Relaxed crystal structures

Bi2SF4 (R-3m), relaxed in r2SCAN+rVV10:
{"group": "R-3m", "cell": {"a": 4.081, "c": 21.644}, "sites": [["Bi", "6c", 0, 0, 0.2466], ["S", "3a", 0, 0, 0], ["F", "6c", 0, 0, 0.1407], ["F", "6c", 0, 0, 0.4309]]}

Bi2OF4 (Cmcm), relaxed in r2SCAN+rVV10:
{"group": "Cmcm", "cell": {"a": 4.029, "b": 25.395, "c": 3.996}, "sites": [["Bi", "4c", 0, 0.7982, 0.25], ["Bi", "4c", 0, 0.5735, 0.25], ["O", "4c", 0, 0.2516, 0.25], ["F", "4c", 0, 0.3651, 0.25], ["F", "4c", 0, 0.1408, 0.25], ["F", "4c", 0, 0.469, 0.25], ["F", "4c", 0, 0.0381, 0.25]]}

Bi2SF4 (Cmcm), relaxed in r2SCAN+rVV10:
{"group": "Cmcm", "cell": {"a": 4.005, "b": 27.825, "c": 3.97}, "sites": [["Bi", "4c", 0, 0.8143, 0.25], ["Bi", "4c", 0, 0.5682, 0.25], ["S", "4c", 0, 0.7148, 0.25], ["F", "4c", 0, 0.3751, 0.25], ["F", "4c", 0, 0.1286, 0.25], ["F", "4c", 0, 0.4705, 0.25], ["F", "4c", 0, 0.035, 0.25]]}

Bi2SF4 (P-3m1), relaxed in r2SCAN+rVV10:
{"group": "P-3m1", "cell": {"a": 4.171, "c": 8.861}, "sites": [["Bi", "2d", "1/3", "2/3", 0.1975], ["S", "1a", 0, 0, 0], ["F", "2d", "1/3", "2/3", 0.4231], ["F", "2d", "1/3", "2/3", 0.7664]]}

Bi2SF4 (Cmc21), relaxed in r2SCAN+rVV10:
{"group": "Cmc2_1", "cell": {"a": 4.05, "b": 27.022, "c": 4.196}, "sites": [["Bi", "4a", 0, 0.0635, 0], ["Bi", "4a", 0, 0.3172, 0.0138], ["S", "4a", 0, 0.2135, 0.139], ["F", "4a", 0, 0.0254, 0.5177], ["F", "4a", 0, 0.1217, 0.5997], ["F", "4a", 0, 0.3766, 0.6313], ["F", "4a", 0, 0.4631, 0.3815]]}

Bi2OF4 (Cmcm), relaxed in r2SCAN:
{"group": "Cmcm", "cell": {"a": 4.048, "b": 25.59, "c": 4.002}, "sites": [["Bi", "4c", 0, 0.7979, 0.25], ["Bi", "4c", 0, 0.5738, 0.25], ["O", "4c", 0, 0.2518, 0.25], ["F", "4c", 0, 0.3651, 0.25], ["F", "4c", 0, 0.1415, 0.25], ["F", "4c", 0, 0.4685, 0.25], ["F", "4c", 0, 0.0391, 0.25]]}

Bi2SF4 (C2/m), relaxed in r2SCAN+rVV10:
{"group": "C2/m", "cell": {"a": 27.69, "b": 4.027, "c": 4.05, "beta": 92.25}, "sites": [["Bi", "4i", 0.0663, 0, 0.2689], ["Bi", "4i", 0.6841, 0, 0.8481], ["S", "4i", 0.2151, 0, 0.2523], ["F", "4i", 0.0279, 0, 0.7562], ["F", "4i", 0.1222, 0, 0.7657], ["F", "4i", 0.6271, 0, 0.2469], ["F", "4i", 0.534, 0, 0.2679]]}

Bi2MgO4 (R-3m), relaxed in r2SCAN+rVV10:
{"group": "R-3m", "cell": {"a": 3.447, "c": 30.039}, "sites": [["Bi", "6c", 0, 0, 0.4264], ["Mg", "3a", 0, 0, 0], ["O", "6c", 0, 0, 0.1269], ["O", "6c", 0, 0, 0.2974]]}
